Relaxed crystal structures

KMo3Se3 (P63/m), relaxed in r2SCAN:
{"group": "P6_3/m", "cell": {"a": 9.191, "c": 4.49}, "sites": [["K", "2c", "1/3", "2/3", 0.25], ["Mo", "6h", 0.0315, 0.1788, 0.25], ["Se", "6h", 0.3581, 0.2943, 0.25]]}

KW3S3 (P63/m), relaxed in r2SCAN:
{"group": "P6_3/m", "cell": {"a": 8.908, "c": 4.417}, "sites": [["K", "2c", "1/3", "2/3", 0.25], ["W", "6h", 0.0323, 0.1852, 0.25], ["S", "6h", 0.355, 0.291, 0.25]]}

KCr3S3 (Fmmm), relaxed in r2SCAN:
{"group": "Fmmm", "cell": {"a": 5.412, "b": 16.272, "c": 13.884}, "sites": [["K", "8h", 0, 0.348, 0], ["Cr", "8f", 0.25, 0.25, 0.25], ["Cr", "16k", 0.25, 0.0851, 0.25], ["S", "8i", 0, 0, 0.3493], ["S", "16m", 0, 0.331, 0.3537]]}

KCr3Te3 (P63/m), relaxed in r2SCAN:
{"group": "P6_3/m", "cell": {"a": 9.682, "c": 4.739}, "sites": [["K", "2c", "1/3", "2/3", 0.25], ["Cr", "6h", 0.0383, 0.1983, 0.25], ["Te", "6h", 0.3563, 0.2886, 0.25]]}

NaCr3Te3 (P63/m), relaxed in r2SCAN:
{"group": "P6_3/m", "cell": {"a": 9.285, "c": 4.705}, "sites": [["Na", "2c", "1/3", "2/3", 0.25], ["Cr", "6h", 0.052, 0.2096, 0.25], ["Te", "6h", 0.3782, 0.2872, 0.25]]}

CsCr3S3 (Fmmm), relaxed in r2SCAN:
{"group": "Fmmm", "cell": {"a": 5.466, "b": 16.441, "c": 15.184}, "sites": [["Cs", "8h", 0, 0.3483, 0], ["Cr", "8f", 0.25, 0.25, 0.25], ["Cr", "16k", 0.25, 0.0851, 0.25], ["S", "8i", 0, 0, 0.3394], ["S", "16m", 0, 0.3312, 0.3436]]}

NaMo3Te3 (P63/m), relaxed in r2SCAN:
{"group": "P6_3/m", "cell": {"a": 9.404, "c": 4.596}, "sites": [["Na", "2c", "1/3", "2/3", 0.25], ["Mo", "6h", 0.0427, 0.1791, 0.25], ["Te", "6h", 0.3826, 0.2941, 0.25]]}
